Relaxed structures from a DFT study of La on Al's site in GaAl7N8 (Cm)

They can include metastable forms and reference structures, such as a clean host or a free molecule. Learned potentials proposed many of the starting structures, and made any amorphous part.

A periodic cell (Al55Ga8LaN64), relaxed in r2SCAN:
128
Lattice="-10.0192 -6.2314 0.0014 10.0192 -6.2314 -0.0014 -0.0004 -6.2314 10.7936" pbc="T T T"
Al 0.001 -9.35 -0.001
N -6.914 -6.232 0.014
Al -4.995 -6.231 0
N 3.093 -6.231 0
Ga 10.002 -6.231 0.005
Al 0.001 -3.113 -0.001
Al 2.514 -10.849 0.845
Al -7.505 -7.846 0.847
Al -2.544 -10.895 0.885
N 0.613 -10.878 0.937
N -4.357 -7.76 0.888
Al -2.48 -7.793 0.889
N 0.609 -7.825 0.927
Al 2.509 -7.779 0.904
N 5.593 -7.758 0.909
Al 7.476 -7.8 0.883
N -4.357 -4.703 0.887
Al -2.48 -4.67 0.889
Al 2.509 -4.684 0.904
N 5.592 -4.704 0.909
N 0.608 -4.637 0.927
N 0.612 -1.584 0.937
N 3.237 -10.614 2.524
N -6.782 -8.08 2.526
N -1.984 -10.861 2.668
Al -0.121 -10.868 2.678
Al 5.066 -10.838 2.653
Al -4.954 -7.856 2.655
N -1.918 -7.786 2.704
Al -0.012 -7.787 2.703
Al 5.018 -7.774 2.703
N 8.035 -7.834 2.666
Al 9.898 -7.826 2.676
N 3.113 -7.727 2.696
N -1.918 -4.677 2.703
Al -0.012 -4.676 2.703
N 3.113 -4.735 2.696
Al 5.017 -4.689 2.703
Al -2.443 -12.463 3.596
N 0.152 -12.463 3.606
La 2.476 -12.464 3.599
Al -7.49 -9.431 3.568
N -4.408 -9.367 3.619
N 0.62 -9.36 3.551
Al 7.487 -9.354 3.603
Al -2.532 -9.341 3.605
Al 2.53 -9.262 3.566
N 5.612 -9.327 3.617
N -4.465 -6.231 3.554
Al -2.526 -6.232 3.596
N 0.579 -6.231 3.601
Al 2.484 -6.231 3.6
N 5.654 -6.231 3.561
N 0.619 -3.104 3.551
Ga -0.001 -15.569 5.394
Al -0.129 -12.463 5.448
N -1.952 -9.358 5.397
Ga -0.001 -9.357 5.394
N 3.088 -9.362 5.391
Al 5.003 -9.352 5.399
N -6.932 -9.333 5.394
Al -5.017 -9.342 5.401
N 8.068 -9.337 5.396
N -1.921 -6.231 5.396
Al -0.01 -6.231 5.396
N 3.045 -6.232 5.396
Ga 5.008 -6.231 5.384
N -2.001 -12.463 5.452
Ga 5.068 -12.463 5.469
N 3.179 -12.463 5.743
Al -2.547 -14.029 6.32
N 0.61 -13.974 6.316
N 0.61 -10.951 6.315
Al -7.518 -10.906 6.303
N -4.431 -10.866 6.327
Al -2.547 -10.896 6.32
Al 7.531 -10.896 6.308
N 5.653 -10.846 6.337
N -4.366 -7.848 6.339
Al -2.488 -7.798 6.31
N 0.605 -7.757 6.318
Al 2.501 -7.79 6.302
N 5.588 -7.828 6.325
N 0.605 -4.705 6.317
Al 2.51 -14.046 6.393
Al 2.51 -10.88 6.393
N -1.907 -14.019 8.099
Al -0.01 -14.019 8.101
N -6.922 -10.904 8.099
Al -5.022 -10.902 8.103
N -1.906 -10.907 8.099
Al -0.01 -10.907 8.1
Al 5.01 -10.896 8.106
N 8.123 -10.911 8.101
Al -5.009 -7.798 8.107
N -1.897 -7.783 8.102
Al -0.003 -7.785 8.1
N 3.097 -7.791 8.097
Al 4.997 -7.792 8.102
Al -0.003 -4.678 8.1
N 3.114 -14.05 8.152
N 3.114 -10.876 8.152
N 0.625 -12.463 8.949
Al -2.49 -15.579 8.993
N 0.58 -15.581 8.99
Al 2.48 -15.584 8.985
Al -7.505 -12.463 8.996
N -4.426 -12.463 8.989
Al -2.52 -12.463 8.988
Al 2.523 -12.463 9
N 5.595 -12.463 8.989
Al 7.499 -12.463 8.987
N -4.381 -9.352 8.955
Al -2.49 -9.347 8.993
N 0.58 -9.345 8.99
Al 2.48 -9.341 8.985
N 5.638 -9.342 8.954
N 0.62 -6.231 8.964
N 3.044 -15.546 10.745
N 3.044 -9.38 10.745
N -1.899 -15.585 10.788
N -1.94 -12.463 10.781
Ga 0.008 -12.462 10.787
Al 4.991 -12.463 10.786
N 8.046 -12.463 10.791
Ga -5.026 -9.349 10.78
N -1.899 -9.341 10.788
Ga 4.993 -9.344 10.779

A periodic cell (Al55Ga8LaN64, charge +2), relaxed in r2SCAN:
128
Lattice="-10.0192 -6.2314 0.0014 10.0192 -6.2314 -0.0014 -0.0004 -6.2314 10.7936" pbc="T T T"
N -1.896 -9.353 0.013
Al 0.001 -9.342 0.007
N -6.905 -6.219 0.022
Ga 0.006 -6.233 -0.001
N 3.104 -6.21 0.002
Al 5.006 -6.222 -0.001
N 8.063 -6.225 0.003
Ga 10.009 -6.236 0.003
Al 0.01 -3.113 0
Al 2.509 -10.828 0.753
Al -2.528 -10.9 0.894
Al -7.516 -7.816 0.869
N -4.381 -7.751 0.915
Al -2.489 -7.792 0.901
N 0.618 -7.826 0.934
Al 7.505 -7.789 0.891
Al 2.511 -7.75 0.894
N 5.618 -7.748 0.917
N -4.335 -4.688 0.862
Al -2.456 -4.665 0.877
Al 2.504 -4.672 0.912
N 5.608 -4.698 0.926
N 0.606 -4.638 0.932
N 0.616 -1.583 0.942
N 0.636 -10.879 0.95
N 3.312 -10.468 2.424
N -6.853 -7.947 2.624
Al -4.838 -4.561 2.63
Al -5.012 -10.905 2.709
N -1.948 -10.891 2.7
Al -0.095 -10.857 2.678
Al -4.971 -7.827 2.681
N -1.918 -7.79 2.712
Al -0.013 -7.781 2.702
N 8.079 -7.8 2.689
N 3.132 -7.693 2.682
Al 5.036 -7.749 2.698
N -1.927 -4.669 2.704
Al -0.015 -4.685 2.704
N 3.108 -4.69 2.704
Al -0.07 -1.618 2.687
La 2.557 -12.194 3.546
N -4.479 -6.193 3.549
Al -2.49 -12.466 3.616
N 0.293 -12.496 3.646
Al -7.511 -9.399 3.601
N 0.641 -9.366 3.555
N -4.416 -9.35 3.616
Al -2.53 -9.34 3.614
N 5.638 -9.293 3.617
Al 7.521 -9.334 3.614
Al 2.521 -9.168 3.587
Al -2.509 -6.227 3.601
N 0.582 -6.235 3.605
Al 2.485 -6.195 3.604
N 5.64 -6.212 3.571
N 0.61 -3.125 3.57
N -1.971 -12.467 5.44
N -6.928 -9.356 5.406
Al -5.016 -9.355 5.408
N -1.954 -9.358 5.401
Ga -0.008 -9.357 5.405
N 3.097 -9.38 5.373
Ga 10.008 -9.359 5.409
Al 5.02 -9.345 5.399
N 8.062 -9.344 5.409
N -1.926 -6.233 5.398
Al -0.009 -6.237 5.402
N 3.046 -6.243 5.396
Ga 5.006 -6.231 5.399
Al -0.102 -12.484 5.487
Ga -4.94 -6.242 5.457
N 3.119 -12.502 5.694
Al -2.535 -14.031 6.329
N 0.605 -14.001 6.337
N 0.611 -10.953 6.321
Al -7.518 -10.924 6.314
N -4.417 -10.871 6.329
Al -2.533 -10.901 6.325
N 5.63 -10.86 6.333
Al 7.53 -10.904 6.317
N -4.378 -7.843 6.33
Al -2.484 -7.797 6.314
N 0.61 -7.766 6.318
Al 2.504 -7.792 6.31
N 5.598 -7.828 6.327
N 0.608 -4.717 6.327
Al 2.486 -14.097 6.389
Al 2.487 -10.864 6.403
Al -5.011 -14.024 8.107
N -1.903 -14.021 8.108
Al -0.012 -14.025 8.124
N 3.125 -14.036 8.139
N -6.913 -10.907 8.105
Al -5.01 -10.904 8.106
N -1.897 -10.911 8.103
Al -0.007 -10.909 8.117
N 3.125 -10.886 8.142
Al 5.024 -10.897 8.119
N 8.122 -10.911 8.106
Al -4.996 -7.793 8.111
N -1.89 -7.782 8.102
Al 0.004 -7.788 8.104
N 3.107 -7.798 8.098
Al -0.003 -4.684 8.108
N -4.368 -9.347 8.945
Al -2.484 -15.58 9.003
N 0.588 -15.588 9.004
Al 2.484 -15.582 8.966
Al -7.497 -12.47 8.991
N -4.42 -12.465 8.992
Al -2.516 -12.465 8.992
N 0.631 -12.467 8.958
Al 2.524 -12.462 9.008
N 5.604 -12.462 8.996
Al 7.508 -12.464 8.993
Al -2.476 -9.345 8.992
N 0.593 -9.348 8.995
Al 2.489 -9.337 9
N 5.642 -9.342 8.964
N 0.63 -6.235 8.971
N 3.074 -15.508 10.732
Al -4.983 -12.456 10.789
N -1.94 -12.47 10.788
N 3.055 -9.356 10.778
Ga -4.99 -9.326 10.767
N -1.886 -9.332 10.79
Ga 5.008 -9.343 10.789

A periodic cell (Al55Ga8LaN64, charge +1, atomic moments summing to 0.8 μB), relaxed in r2SCAN:
128
Lattice="-10.0192 -6.2314 0.0014 10.0192 -6.2314 -0.0014 -0.0004 -6.2314 10.7936" pbc="T T T"
Al -0.001 -9.342 0
N -6.91 -6.224 0.015
N 3.1 -6.22 0.002
Ga 10.006 -6.235 0
Al 2.502 -10.837 0.771
Al -2.536 -10.895 0.886
N 0.622 -10.876 0.94
Al -7.513 -7.827 0.866
N -4.368 -7.753 0.898
Al -2.486 -7.791 0.893
N 0.613 -7.824 0.929
Al 2.509 -7.763 0.895
N 5.609 -7.752 0.911
Al 7.495 -7.793 0.883
N -4.341 -4.695 0.865
Al -2.463 -4.666 0.877
Al 2.505 -4.674 0.906
N 5.6 -4.7 0.914
N 0.606 -4.638 0.928
N 0.612 -1.585 0.932
N 3.295 -10.5 2.439
N -6.825 -7.984 2.585
Al -4.86 -4.581 2.634
Al -5.007 -10.908 2.703
N -1.965 -10.873 2.678
Al -0.107 -10.873 2.68
Al -4.969 -7.839 2.663
N -1.917 -7.787 2.705
Al -0.014 -7.782 2.699
Al 5.034 -7.756 2.697
N 8.065 -7.812 2.672
Al 9.939 -7.825 2.685
N 3.128 -7.708 2.685
N -1.925 -4.673 2.699
Al -0.015 -4.679 2.702
N 3.11 -4.699 2.699
N 0.631 -9.363 3.548
Al -2.464 -12.462 3.6
N 0.26 -12.472 3.619
La 2.548 -12.284 3.589
Al -7.507 -9.395 3.584
N -4.414 -9.353 3.613
Al -2.532 -9.34 3.604
N 5.628 -9.306 3.614
Al 7.513 -9.338 3.602
Al 2.514 -9.195 3.583
N -4.475 -6.207 3.551
Al -2.516 -6.229 3.595
N 0.583 -6.233 3.599
Al 2.485 -6.204 3.599
N 5.651 -6.217 3.562
N 0.61 -3.117 3.556
N -1.977 -12.464 5.44
N -1.953 -9.356 5.394
Ga -0.007 -9.36 5.396
N 3.094 -9.378 5.376
N -6.93 -9.346 5.4
Al -5.018 -9.347 5.401
Al 5.016 -9.35 5.398
N 8.062 -9.339 5.399
Ga 10.011 -9.346 5.395
N -1.923 -6.231 5.393
Al -0.009 -6.234 5.395
N 3.047 -6.24 5.392
Ga 5.009 -6.23 5.387
Al -0.102 -12.475 5.451
Ga -4.935 -6.241 5.469
N 3.154 -12.487 5.735
Al -2.536 -14.026 6.32
N 0.605 -13.99 6.327
N 0.612 -10.952 6.317
Al -7.518 -10.916 6.305
N -4.421 -10.868 6.323
Al -2.536 -10.9 6.316
N 5.641 -10.854 6.334
Al 7.531 -10.899 6.308
N -4.37 -7.847 6.334
Al -2.484 -7.797 6.309
N 0.609 -7.764 6.311
Al 2.503 -7.793 6.303
N 5.595 -7.828 6.321
N 0.606 -4.71 6.316
Al 2.493 -14.079 6.392
Al 2.496 -10.872 6.407
N -1.904 -14.017 8.1
Al -0.011 -14.022 8.109
N 3.119 -14.044 8.146
N -6.917 -10.908 8.099
Al -5.015 -10.902 8.1
N -1.9 -10.91 8.096
Al -0.007 -10.908 8.107
Al 5.018 -10.896 8.112
N 8.122 -10.909 8.1
Al -5.004 -7.797 8.107
N -1.892 -7.783 8.098
Al 0.003 -7.786 8.096
N 3.105 -7.795 8.094
Al 5.006 -7.792 8.1
Al -0.003 -4.681 8.097
N 3.121 -10.879 8.15
N -4.372 -9.35 8.946
Al -2.487 -15.576 8.993
N 0.584 -15.586 8.995
Al 2.483 -15.584 8.971
Al -7.501 -12.469 8.99
N -4.424 -12.463 8.988
Al -2.519 -12.463 8.985
N 0.628 -12.465 8.953
Al 2.524 -12.463 9.004
N 5.6 -12.463 8.99
Al 7.503 -12.463 8.984
Al -2.481 -9.347 8.987
N 0.587 -9.345 8.989
Al 2.485 -9.338 8.995
N 5.641 -9.341 8.956
N 0.625 -6.232 8.963
N 3.062 -15.523 10.734
N -1.899 -15.582 10.793
Al -4.989 -12.46 10.787
N -1.942 -12.466 10.78
Ga 0.005 -12.462 10.787
Al 5 -12.457 10.787
N 8.055 -12.457 10.788
N 3.049 -9.362 10.765
Ga -5.005 -9.335 10.767
N -1.891 -9.336 10.783
Al 0.007 -9.345 10.79
Ga 5 -9.341 10.781

A periodic cell (Al27Ga4LaN32, charge +2), relaxed in HSE06:
64
Lattice="-5.0094 -6.2314 -5.3961 5.0094 -6.2314 5.3961 -5.0098 -6.2314 5.3975" pbc="T T T"
Al -5.097 -7.852 -2.706
La -2.431 -5.961 -1.908
Al -2.501 -9.416 -1.778
N -4.39 -9.348 -1.834
N -4.684 -6.28 -1.755
N -6.951 -9.26 -0.063
Al -5.005 -12.467 0.012
N -1.898 -9.353 0.017
Ga -5.006 -9.328 -0.012
Al -0.001 -9.349 0.013
N -1.915 -3.151 -0.012
Al 0.002 -3.12 0.015
Ga 0.003 -0.01 0.009
N -6.919 -12.45 0.063
Ga 0.052 -6.245 0.06
N -1.908 -6.283 0.24
Al -7.52 -10.81 0.754
N -4.36 -10.925 0.867
Al -2.488 -10.92 0.874
N -4.402 -7.764 0.942
N 0.617 -7.846 0.947
N 0.6 -4.633 0.944
N 0.602 -1.591 0.946
N 0.624 -10.884 0.957
Al -2.512 -7.86 1.001
Al -2.524 -4.654 0.998
N -6.706 -10.441 2.443
Al -4.826 -10.794 2.645
N -6.866 -14.205 2.652
Al -4.961 -14.071 2.69
N -1.973 -14.032 2.675
N -1.976 -10.904 2.701
Al -0.102 -10.872 2.688
Al -4.99 -7.758 2.728
Al 0.001 -7.796 2.722
Al -0.002 -4.683 2.724
N -1.883 -7.812 2.768
N -1.894 -4.668 2.751
N -4.496 -12.433 3.549
N -4.413 -15.599 3.621
Al -2.532 -15.57 3.577
Al -2.519 -12.475 3.602
N 0.639 -9.384 3.565
N -4.38 -9.296 3.635
Al -2.503 -9.337 3.636
Al 2.512 -9.168 3.609
N -4.365 -6.22 3.587
Al -2.478 -6.239 3.625
N 0.584 -6.243 3.611
Al 2.481 -6.202 3.611
N -1.981 -12.447 5.412
N -1.942 -9.372 5.407
Ga -0.004 -9.368 5.407
N 3.068 -6.248 5.395
Al -0.093 -12.479 5.477
Al -2.514 -14 6.309
N 0.604 -10.954 6.329
Al -2.521 -10.899 6.33
Al -2.522 -7.83 6.27
N 0.608 -7.773 6.302
Al 2.49 -7.796 6.281
N -1.879 -13.93 8.085
N -1.898 -10.934 8.106
Al -0.004 -10.917 8.122

A periodic cell (Al27Ga4LaN32, charge +1, net moment 1 μB), relaxed in HSE06:
64
Lattice="-5.0094 -6.2314 -5.3961 5.0094 -6.2314 5.3961 -5.0098 -6.2314 5.3975" pbc="T T T"
Al -5.096 -7.824 -2.71
La -2.44 -6.079 -1.867
Al -2.477 -9.409 -1.816
N -4.376 -9.335 -1.846
N -4.749 -6.243 -1.79
N -6.915 -12.469 0.044
N -6.942 -9.284 -0.044
Ga -4.993 -9.326 -0.024
N -1.9 -9.341 -0.002
Al -0.001 -9.348 0.004
N -1.905 -3.157 -0.009
Al 0.009 -3.127 0.011
Ga 0.058 -6.242 0.074
N -1.86 -6.251 0.294
Al -7.533 -10.842 0.746
N -4.366 -10.932 0.856
Al -2.494 -10.909 0.855
N 0.613 -10.888 0.941
N 0.628 -7.856 0.945
N -4.396 -7.756 0.93
N 0.62 -4.627 0.946
N 0.611 -1.597 0.933
Al -2.495 -7.829 0.99
Al -2.5 -4.667 1.012
N -6.708 -10.455 2.429
N -6.81 -14.25 2.576
Al -4.81 -10.83 2.645
Al -4.95 -14.09 2.663
N -1.976 -14.048 2.668
N -2 -10.889 2.67
Al -0.122 -10.891 2.683
Al -4.989 -7.768 2.713
Al 0.001 -7.805 2.713
Al 0.006 -4.673 2.72
N -1.884 -7.821 2.765
N -1.886 -4.66 2.774
N -4.403 -15.61 3.617
Al -2.526 -15.572 3.588
N -4.478 -12.455 3.551
Al -2.487 -12.474 3.595
N 0.634 -9.391 3.554
N -4.391 -9.31 3.621
Al -2.511 -9.347 3.614
Al 2.501 -9.192 3.621
N -4.362 -6.232 3.575
Al -2.473 -6.244 3.614
N 0.588 -6.245 3.597
Al 2.489 -6.217 3.601
N -1.984 -12.464 5.423
Al -0.095 -12.473 5.438
N -1.94 -9.401 5.372
Ga -0.002 -9.379 5.397
Ga -5.002 -6.25 5.397
Al 0.007 -6.244 5.394
N 3.07 -6.249 5.388
Al -2.51 -14.014 6.314
N 0.614 -10.958 6.326
Al -2.511 -10.91 6.326
Al -2.498 -7.86 6.257
N 0.627 -7.777 6.276
Al 2.5 -7.803 6.276
N -1.878 -13.961 8.095
N -1.889 -10.953 8.104
Al 0.003 -10.924 8.114

A periodic cell (Al27Ga4LaN32), relaxed in HSE06:
64
Lattice="-5.0094 -6.2314 -5.3961 5.0094 -6.2314 5.3961 -5.0098 -6.2314 5.3975" pbc="T T T"
Al -5.125 -7.818 -2.72
Al -2.462 -9.419 -1.831
N -4.368 -9.314 -1.848
N -4.836 -6.23 -1.796
La -2.511 -6.231 -1.803
Ga -10 -12.461 0.002
N -6.915 -12.461 0.036
N -6.945 -9.283 -0.046
Ga -5.003 -9.323 -0.017
N -1.899 -9.321 -0.011
N -1.899 -3.139 -0.011
N -1.822 -6.23 0.351
Al -7.489 -10.831 0.841
N -4.373 -10.924 0.86
Al -2.506 -10.895 0.857
N 0.621 -10.876 0.935
N 0.631 -7.852 0.948
N -4.39 -7.741 0.922
N 0.631 -4.608 0.948
N 0.621 -1.584 0.935
Al -2.483 -7.811 1.006
Al -2.483 -4.649 1.006
N -6.763 -14.311 2.521
N -6.763 -10.611 2.521
Al -4.928 -14.087 2.65
Al -4.928 -10.836 2.65
N -1.994 -14.052 2.654
N -1.994 -10.871 2.654
Al -0.116 -10.873 2.676
Al -5.002 -7.771 2.711
Al 0.008 -7.8 2.717
Al 0.008 -4.66 2.717
N -1.882 -7.817 2.778
N -1.882 -4.643 2.778
N -4.455 -12.461 3.55
N 0.642 -9.378 3.548
N -4.399 -15.612 3.616
Al -2.527 -15.569 3.6
Al -2.469 -12.461 3.585
Al -2.528 -9.353 3.6
N -4.399 -9.31 3.616
Al 2.547 -9.272 3.565
N -4.359 -6.23 3.568
Al -2.468 -6.23 3.618
N 0.59 -6.23 3.594
Al 2.493 -6.23 3.6
Al -5.001 -15.576 5.401
N -1.997 -12.461 5.431
Al -0.117 -12.461 5.441
N -1.936 -9.408 5.35
Ga 0.006 -9.369 5.379
Al -5.001 -9.347 5.401
Al 0.002 -6.23 5.392
N 3.078 -6.23 5.388
Ga -4.938 -12.462 5.465
Al -2.479 -7.86 6.237
Al -2.507 -14.021 6.325
N 0.619 -10.95 6.318
Al -2.507 -10.902 6.325
N 0.637 -7.767 6.256
Al 2.503 -7.796 6.253
N -1.885 -13.957 8.103
N -1.885 -10.965 8.104
Al 0.007 -10.92 8.108

A periodic cell (Al27Ga4LaN32, charge -1, net moment 1 μB), relaxed in HSE06:
64
Lattice="-5.0094 -6.2314 -5.3961 5.0094 -6.2314 5.3961 -5.0098 -6.2314 5.3975" pbc="T T T"
Al -5.1 -7.823 -2.715
N -4.378 -9.34 -1.855
Al -2.475 -9.436 -1.835
N -4.767 -6.252 -1.788
La -2.383 -6.3 -1.756
Ga -10.011 -12.46 0.006
N -6.93 -12.469 0.036
Al -5.021 -12.477 0.022
N -6.944 -9.293 -0.03
Ga -5.005 -9.335 -0.021
N -1.942 -9.341 -0.001
Al -0.031 -9.288 -0.02
Ga 0.01 -6.331 0.027
N -1.913 -3.141 0.005
Al -0.003 -3.149 0.006
N -1.873 -6.2 0.456
N -4.378 -10.931 0.86
Al -2.509 -10.911 0.873
N 0.599 -10.86 0.916
Al -7.514 -10.839 0.856
N -4.403 -7.758 0.935
N 0.613 -4.657 0.932
N 0.596 -1.602 0.918
N 0.658 -7.872 1.001
Al -2.496 -7.817 1.021
Al -2.518 -4.626 1.043
N -6.797 -14.379 2.451
N -6.772 -10.614 2.525
Al -4.936 -10.827 2.64
Al -4.976 -14.091 2.732
N -1.973 -14.054 2.669
N -1.948 -10.881 2.653
Al -0.065 -10.894 2.685
Al -5.009 -7.781 2.723
Al 0.003 -7.814 2.74
Al -0.001 -4.687 2.704
N -1.888 -7.833 2.795
N -1.883 -4.637 2.805
N -4.4 -12.411 3.509
N -4.384 -15.643 3.614
Al -2.523 -15.568 3.618
Al -2.463 -12.457 3.584
Al -2.525 -9.38 3.593
N 0.634 -9.381 3.578
N -4.399 -9.316 3.617
Al 2.532 -9.294 3.581
N -4.366 -6.239 3.572
Al -2.474 -6.232 3.617
N 0.576 -6.244 3.617
Al 2.477 -6.248 3.616
N -1.956 -9.434 5.338
N -1.976 -12.478 5.431
Al -0.092 -12.47 5.435
Ga -0.016 -9.366 5.408
N 3.065 -6.244 5.399
Al -2.513 -7.879 6.208
Al -2.495 -14.029 6.343
Al -2.526 -10.928 6.322
N 0.591 -10.947 6.337
N 0.621 -7.774 6.299
Al 2.488 -7.802 6.279
N -1.886 -13.971 8.128
N -1.903 -10.994 8.112
Al -0.01 -10.929 8.117

A periodic cell (Al27Ga4LaN32, charge +1, net moment 1 μB), relaxed in HSE06:
64
Lattice="-5.0094 -6.2314 -5.3961 5.0094 -6.2314 5.3961 -5.0098 -6.2314 5.3975" pbc="T T T"
Al -5.103 -7.812 -2.734
N -4.375 -9.317 -1.856
Al -2.478 -9.414 -1.844
N -4.757 -6.23 -1.809
La -2.445 -6.232 -1.663
N -6.917 -12.462 0.019
N -6.951 -9.301 -0.043
Ga -5.013 -9.335 -0.032
N -1.904 -9.315 -0.025
N -1.904 -3.145 -0.025
N -1.768 -6.23 0.527
Al -7.506 -10.854 0.839
Al -2.507 -10.906 0.85
N -4.377 -10.926 0.859
N 0.609 -10.875 0.913
N 0.634 -7.857 0.94
N -4.397 -7.741 0.903
N 0.634 -4.604 0.94
N 0.609 -1.586 0.913
Al -2.526 -7.897 1.04
Al -2.526 -4.562 1.04
N -6.802 -14.251 2.54
N -6.803 -10.673 2.541
Al -4.945 -14.085 2.635
N -1.982 -14.047 2.648
N -1.982 -10.876 2.648
Al -4.945 -10.838 2.636
Al -0.094 -10.88 2.663
Al -5.008 -7.769 2.704
Al 0.015 -7.801 2.714
Al 0.015 -4.66 2.714
N -1.88 -7.814 2.771
N -1.88 -4.646 2.771
N 0.635 -9.374 3.54
N -4.406 -15.605 3.596
Al -2.529 -15.558 3.602
N -4.473 -12.462 3.551
Al -2.477 -12.461 3.563
Al -2.529 -9.365 3.602
N -4.406 -9.318 3.596
Al 2.531 -9.278 3.552
N -4.364 -6.23 3.553
Al -2.478 -6.23 3.619
N 0.589 -6.23 3.583
Al 2.491 -6.23 3.586
Al -5.001 -15.581 5.386
N -2.004 -12.461 5.41
Al -0.125 -12.462 5.419
N -1.942 -9.391 5.353
Ga -0.004 -9.357 5.364
Al -5.001 -9.342 5.385
Ga -4.999 -6.23 5.383
Al -0.001 -6.23 5.381
N 3.072 -6.23 5.371
Ga -4.822 -12.462 5.461
Al -2.497 -7.838 6.235
Al 2.503 -7.785 6.246
Al -2.497 -14.033 6.317
N 0.613 -10.95 6.299
Al -2.497 -10.89 6.317
N 0.633 -7.766 6.255
N -1.887 -13.969 8.092
N -1.887 -10.955 8.092
Al 0.001 -10.922 8.1

A periodic cell (Al27Ga4LaN32, charge -2), relaxed in HSE06:
64
Lattice="-5.0094 -6.2314 -5.3961 5.0094 -6.2314 5.3961 -5.0098 -6.2314 5.3975" pbc="T T T"
Al -5.079 -7.824 -2.729
N -4.381 -9.352 -1.881
Al -2.482 -9.427 -1.836
N -4.735 -6.253 -1.797
La -2.337 -6.282 -1.734
Ga -5.007 -9.33 -0.05
Ga -10.011 -12.455 0.009
N -6.936 -12.465 0.042
Al -5.023 -12.478 0.045
N -6.939 -9.283 -0.038
N -1.965 -9.349 0.004
Al -0.004 -3.189 0.003
N -1.919 -3.142 0.011
N -1.969 -6.194 0.496
N -4.379 -10.907 0.826
Al -7.523 -10.822 0.847
Al -2.509 -10.91 0.881
N 0.598 -10.849 0.901
N -4.424 -7.768 0.941
N 0.586 -4.719 0.897
N 0.593 -1.614 0.9
Al -2.52 -7.823 1.031
N 0.711 -7.921 1.1
Al -2.54 -4.615 1.062
N -6.814 -14.362 2.462
N -6.771 -10.584 2.512
N -1.904 -10.854 2.647
Al -4.924 -10.792 2.603
N -1.945 -14.056 2.666
Al -0.038 -10.88 2.677
Al -5.008 -7.775 2.732
Al 0 -4.713 2.671
Al -4.986 -14.048 2.839
N -1.887 -7.835 2.808
Al 0.007 -7.824 2.778
N -1.875 -4.636 2.815
N -4.291 -12.327 3.364
N -4.36 -15.669 3.595
Al -2.512 -15.564 3.613
Al -2.433 -12.438 3.558
Al -2.521 -9.382 3.6
N 0.639 -9.391 3.619
N -4.394 -9.303 3.614
Al 2.531 -9.28 3.588
N -4.365 -6.236 3.572
Al -2.472 -6.229 3.615
N 0.572 -6.246 3.639
Al 2.47 -6.241 3.629
Al -5.056 -15.439 5.345
Ga -5.084 -12.786 5.307
N -1.957 -12.486 5.42
Al -0.075 -12.468 5.431
N -1.973 -9.442 5.35
Ga -0.032 -9.358 5.443
N 3.062 -6.246 5.41
Al -2.517 -7.879 6.214
Al -2.56 -10.957 6.309
N 0.569 -10.943 6.347
N 0.606 -7.775 6.328
Al 2.473 -7.803 6.294
Al -2.475 -14.027 6.36
N -1.918 -10.992 8.111
Al -0.022 -10.928 8.117
N -1.872 -13.956 8.15

A periodic cell (Al27Ga4LaN32, charge -4), relaxed in HSE06:
64
Lattice="-5.0094 -6.2314 -5.3961 5.0094 -6.2314 5.3961 -5.0098 -6.2314 5.3975" pbc="T T T"
Ga -5.011 -6.242 -5.378
Al -5.01 -7.847 -2.74
Al -2.483 -9.423 -1.813
N -4.367 -9.338 -1.809
N -4.759 -6.242 -1.801
La -2.274 -6.242 -1.734
N -6.975 -9.259 -0.054
N -6.946 -12.473 0.044
N -1.957 -12.473 0.037
Ga -5.049 -9.332 -0.002
N -1.962 -9.348 0.025
Al -0.052 -9.149 -0.047
Al -0.051 -3.334 -0.047
N -1.962 -3.136 0.026
Al -5.025 -12.473 0.091
N -2.136 -6.242 0.534
Al -7.543 -10.81 0.818
N -4.427 -10.881 0.857
Al -2.565 -10.928 0.936
N 0.588 -10.841 0.868
N 0.588 -1.643 0.868
N -4.473 -7.787 0.972
Al -2.565 -7.858 1.06
N 0.671 -7.851 1.07
Al -2.565 -4.625 1.06
N 0.67 -4.633 1.069
N -6.806 -14.41 2.443
N -6.806 -10.537 2.443
N -1.845 -14.127 2.648
N -1.845 -10.82 2.648
Al -0.001 -10.868 2.656
Al -5.03 -7.793 2.746
Al -4.966 -14.049 2.778
Al -4.966 -10.898 2.778
N -1.879 -7.839 2.825
Al 0.007 -7.8 2.756
Al 0.007 -4.684 2.756
N -1.879 -4.645 2.825
N -4.008 -12.473 2.926
Al -2.303 -12.473 3.506
N -4.363 -15.649 3.599
Al -2.511 -15.555 3.601
Al -2.511 -9.391 3.601
N 0.643 -9.378 3.587
N -4.363 -9.298 3.599
Al 2.526 -9.293 3.584
N -4.372 -6.242 3.576
Al -2.478 -6.242 3.613
N 0.565 -6.242 3.674
Al 2.459 -6.242 3.66
Ga -5.133 -12.473 5.213
N -1.966 -9.456 5.342
N -1.938 -12.473 5.425
Al -0.038 -12.473 5.442
Ga -0.04 -9.383 5.394
Al -2.534 -7.905 6.214
N 0.582 -7.834 6.254
Al 2.445 -7.787 6.332
Al -2.517 -14.002 6.351
Al -2.518 -10.944 6.351
N 0.536 -10.928 6.368
Al -0.02 -10.922 8.142
N -1.894 -13.946 8.162
N -1.895 -11.001 8.162
